Relaxed point defects in TlY2Cl7 (P21/c)

Each is one defect in a periodic cell, named by the atoms that it adds and removes. Nearby atoms may have rearranged, and its site needn't be the most stable one. Unless it was free, the lattice is the bulk crystal's, which may come from another functional.

One Cl vacancy (Cl55Tl8Y16, net moment 1 μB), relaxed in r2SCAN+rVV10:
79
Lattice="-13.7124 0 -0.3818 -20.3524 0 11.8472 34.2811 12.6123 0.9544" pbc="T T T"
Tl -1.561 3.886 0.596
Tl 5.416 3.875 0.782
Cl -10.006 1.222 1.098
Cl -6.676 1.032 1.172
Cl -3.121 1.111 1.242
Cl 0.192 1.171 1.387
Cl 8.661 4.028 1.44
Cl 3.3 6.906 1.684
Cl 6.652 6.769 1.772
Cl 10.19 7.045 1.829
Cl 13.52 6.688 2.035
Cl 13.754 10.136 2.486
Cl 20.617 10.137 2.647
Cl 17.225 10.35 2.594
Y -11.821 2.13 2.847
Cl 24.075 10.391 2.806
Y -4.945 2.072 2.949
Y 5.028 8.366 3.223
Y 11.909 8.389 3.434
Y 19.045 12.194 3.387
Y 1.61 5.873 3.488
Y 8.496 5.889 3.537
Y 25.858 12.215 3.602
Cl -6.799 3.824 3.89
Cl -3.402 4.07 3.922
Cl -16.927 0.729 4.149
Cl 3.493 4.091 4.088
Cl -13.409 0.428 4.219
Cl 0.03 3.822 4.187
Cl -6.535 0.444 4.395
Cl -10.054 0.762 4.395
Cl -0.143 7.372 4.89
Cl 6.748 7.324 5.001
Cl 3.219 7.473 4.973
Cl 10.052 7.439 5.114
Cl 11.991 10.355 5.302
Cl 18.871 10.336 5.469
Tl 8.471 10.19 5.816
Tl 15.314 10.183 6.023
Tl -15.16 2.425 6.395
Tl -8.29 2.436 6.566
Cl -18.683 2.272 6.88
Cl -11.826 2.277 7.089
Cl -9.848 5.195 7.287
Cl -6.542 5.287 7.388
Cl -2.988 5.199 7.47
Cl 0.314 5.284 7.598
Cl 6.721 12.173 8.007
Cl 10.258 11.846 8.051
Cl 17.117 11.844 8.231
Cl 13.57 12.172 8.198
Cl -3.246 8.525 8.314
Cl 0.156 8.798 8.336
Cl 3.602 8.525 8.523
Cl 7.004 8.797 8.48
Y -25.688 0.42 8.799
Y -8.26 6.73 8.879
Y -18.832 0.421 8.981
Y -11.673 4.225 8.978
Y -4.82 4.221 9.144
Y -1.417 6.725 9.079
Cl -23.843 2.218 9.545
Y 5.151 10.529 9.463
Cl -16.986 2.214 9.714
Cl -20.386 2.495 9.749
Y 12 10.53 9.662
Cl -13.533 2.494 9.951
Cl -13.237 5.878 10.433
Cl -9.92 5.535 10.583
Cl -6.376 5.867 10.623
Cl -3.072 5.505 10.782
Cl -8.408 8.579 10.97
Cl 3.32 11.506 11.149
Cl 0.006 11.6 11.051
Cl -1.587 8.574 11.174
Cl 6.869 11.586 11.232
Cl 10.167 11.493 11.344
Tl -5.075 8.732 11.738
Tl 1.765 8.77 11.85
